Relaxed surfaces of La5CoS4 (I4/m)

Miller indices refer to the conventional cell with roughly a = 9.3 Å, c = 6.0 Å. A slab's termination, or an adsorbate's site, needn't be the most stable one. Unless it was free, the lattice is the bulk crystal's, which may come from another functional.

A (310) slab (6 Co, 30 La and 24 S atoms), relaxed in RPBE:
60
Lattice="12.029 0 0 3.0039 14.7623 0 0 0 21.7983" pbc="T T F"
S 6.014 0.018 7.815
S 12.028 0.018 7.815
S 3.006 2.945 7.793
S 9.021 2.945 7.793
S 3.005 8.829 7.92
S 9.02 8.829 7.92
S 6.011 11.808 7.892
S 12.026 11.808 7.892
La 6.014 3.034 8.026
La 12.028 3.034 8.026
La 3.006 5.907 7.988
La 9.02 5.907 7.988
Co 6.013 6.106 7.982
Co 12.028 6.106 7.982
La 6.013 8.373 7.953
La 12.027 8.373 7.953
La 3.006 0.022 8.059
La 9.021 0.022 8.059
La 3.004 11.795 8.366
La 9.019 11.795 8.366
La 6.014 0.05 10.818
La 12.028 0.05 10.818
S 3.007 0.041 10.905
S 9.021 0.041 10.905
La 3.006 2.961 10.864
S 6.013 2.967 10.881
La 9.021 2.961 10.864
S 12.028 2.967 10.881
S 3.006 5.897 10.917
La 6.013 5.902 10.935
S 9.02 5.897 10.917
La 12.027 5.902 10.935
S 6.013 8.822 10.893
S 12.027 8.822 10.893
Co 3.004 11.813 10.899
La 6.012 11.813 10.899
Co 9.019 11.813 10.899
La 12.026 11.813 10.899
La 3.005 8.814 10.98
La 9.02 8.814 10.98
La 3.004 11.831 13.432
La 9.019 11.831 13.432
La 6.013 8.842 13.739
La 12.028 8.842 13.739
La 3.007 0.491 13.845
La 9.021 0.491 13.845
Co 3.006 2.758 13.816
Co 9.021 2.758 13.816
La 6.013 2.957 13.81
La 12.028 2.957 13.81
La 3.005 5.83 13.773
La 9.02 5.83 13.773
S 6.014 0.035 13.879
S 12.028 0.035 13.879
S 6.012 11.818 13.906
S 12.026 11.818 13.906
S 6.013 5.918 14.005
S 12.027 5.918 14.005
S 3.006 8.845 13.983
S 9.02 8.845 13.983

A (310) slab with N added as an adsorbate (6 Co, 30 La, 1 N and 24 S atoms), relaxed in RPBE with the first 40 atoms held:
61
Lattice="12.029 0 0 3.0039 14.7623 0 0 0 21.7983" pbc="T T F"
S 3.006 2.945 6.543
S 9.021 2.945 6.543
S 6.014 0.018 6.565
S 12.028 0.018 6.565
S 6.011 11.808 6.642
S 12.026 11.808 6.642
La 3.006 5.907 6.738
La 9.02 5.907 6.738
Co 6.013 6.106 6.732
Co 12.028 6.106 6.732
La 6.013 8.373 6.703
La 12.027 8.373 6.703
S 3.005 8.829 6.67
S 9.02 8.829 6.67
La 3.006 0.022 6.809
La 9.021 0.022 6.809
La 6.014 3.034 6.776
La 12.028 3.034 6.776
La 3.004 11.795 7.116
La 9.019 11.795 7.116
La 6.014 0.05 9.568
La 12.028 0.05 9.568
La 3.006 2.961 9.614
S 6.013 2.967 9.631
La 9.021 2.961 9.614
S 12.028 2.967 9.631
S 6.013 8.822 9.643
S 12.027 8.822 9.643
Co 3.004 11.813 9.649
La 6.012 11.813 9.649
Co 9.019 11.813 9.649
La 12.026 11.813 9.649
S 3.007 0.041 9.655
S 9.021 0.041 9.655
S 3.006 5.897 9.667
La 6.013 5.902 9.685
S 9.02 5.897 9.667
La 12.027 5.902 9.685
La 3.005 8.814 9.73
La 9.02 8.814 9.73
N 2.282 3.57 12.212
La 9.051 11.77 12.19
La 3.017 11.851 12.176
La 3.141 0.105 12.517
Co 8.924 2.723 12.54
La 12.102 3.022 12.517
La 2.928 5.781 12.538
La 8.95 5.803 12.532
La 6.02 8.842 12.485
La 12.013 8.875 12.488
La 9.07 0.456 12.583
Co 3.749 2.669 12.623
S 9.123 14.623 12.637
S 0.118 0.064 12.658
La 6.041 2.789 12.652
S 5.976 5.907 12.748
S 9.018 8.807 12.749
S 3.001 8.872 12.729
S 6.058 11.8 12.689
S 12.067 11.822 12.662
S 11.948 5.976 12.786

A (310) slab with N added as an adsorbate (6 Co, 30 La, 1 N and 24 S atoms), relaxed in RPBE with the first 40 atoms held:
61
Lattice="12.029 0 0 3.0039 14.7623 0 0 0 21.7983" pbc="T T F"
S 3.006 2.945 6.543
S 9.021 2.945 6.543
S 6.014 0.018 6.565
S 12.028 0.018 6.565
S 6.011 11.808 6.642
S 12.026 11.808 6.642
La 3.006 5.907 6.738
La 9.02 5.907 6.738
Co 6.013 6.106 6.732
Co 12.028 6.106 6.732
La 6.013 8.373 6.703
La 12.027 8.373 6.703
S 3.005 8.829 6.67
S 9.02 8.829 6.67
La 3.006 0.022 6.809
La 9.021 0.022 6.809
La 6.014 3.034 6.776
La 12.028 3.034 6.776
La 3.004 11.795 7.116
La 9.019 11.795 7.116
La 6.014 0.05 9.568
La 12.028 0.05 9.568
La 3.006 2.961 9.614
S 6.013 2.967 9.631
La 9.021 2.961 9.614
S 12.028 2.967 9.631
S 6.013 8.822 9.643
S 12.027 8.822 9.643
Co 3.004 11.813 9.649
La 6.012 11.813 9.649
Co 9.019 11.813 9.649
La 12.026 11.813 9.649
S 3.007 0.041 9.655
S 9.021 0.041 9.655
S 3.006 5.897 9.667
La 6.013 5.902 9.685
S 9.02 5.897 9.667
La 12.027 5.902 9.685
La 3.005 8.814 9.73
La 9.02 8.814 9.73
La 9 11.842 12.174
La 3.022 11.858 12.173
N 8.332 2.363 12.3
La 8.958 0.199 12.491
La 6.134 2.94 12.531
Co 9.662 3.549 12.494
La 3.097 5.885 12.517
La 6.037 8.858 12.485
La 12.089 8.895 12.492
S 11.961 0.066 12.638
La 2.949 0.441 12.597
Co 2.859 2.697 12.579
La 12.137 3.071 12.604
La 9.12 5.855 12.612
S 3.057 8.878 12.738
S 9.082 8.89 12.731
S 6.009 11.825 12.662
S 12.024 11.83 12.679
S 8.977 14.759 12.657
S 6.069 5.927 12.77
S 12.208 6.053 12.785

A (310) slab (6 Co, 30 La and 24 S atoms), relaxed in RPBE with the first 40 atoms held:
60
Lattice="12.029 0 0 3.0039 14.7623 0 0 0 21.7983" pbc="T T F"
S 3.006 2.945 6.543
S 9.021 2.945 6.543
S 6.014 0.018 6.565
S 12.028 0.018 6.565
S 6.011 11.808 6.642
S 12.026 11.808 6.642
La 3.006 5.907 6.738
La 9.02 5.907 6.738
Co 6.013 6.106 6.732
Co 12.028 6.106 6.732
La 6.013 8.373 6.703
La 12.027 8.373 6.703
S 3.005 8.829 6.67
S 9.02 8.829 6.67
La 3.006 0.022 6.809
La 9.021 0.022 6.809
La 6.014 3.034 6.776
La 12.028 3.034 6.776
La 3.004 11.795 7.116
La 9.019 11.795 7.116
La 6.014 0.05 9.568
La 12.028 0.05 9.568
La 3.006 2.961 9.614
S 6.013 2.967 9.631
La 9.021 2.961 9.614
S 12.028 2.967 9.631
S 6.013 8.822 9.643
S 12.027 8.822 9.643
Co 3.004 11.813 9.649
La 6.012 11.813 9.649
Co 9.019 11.813 9.649
La 12.026 11.813 9.649
S 3.007 0.041 9.655
S 9.021 0.041 9.655
S 3.006 5.897 9.667
La 6.013 5.902 9.685
S 9.02 5.897 9.667
La 12.027 5.902 9.685
La 3.005 8.814 9.73
La 9.02 8.814 9.73
La 3.014 11.829 12.188
La 9.011 11.821 12.175
La 9.024 0.133 12.47
La 3.005 5.83 12.515
La 5.99 8.846 12.491
La 12.049 8.861 12.489
La 3.006 0.462 12.593
Co 3.008 2.721 12.558
La 6.021 2.959 12.565
La 12.023 2.964 12.565
Co 9.02 3.254 12.559
La 9.02 5.518 12.636
S 6.057 0.031 12.655
S 11.987 0.036 12.66
S 12.064 5.925 12.746
S 3.007 8.846 12.742
S 9.019 8.799 12.704
S 6.017 11.819 12.659
S 12.022 11.847 12.683
S 5.975 5.916 12.752
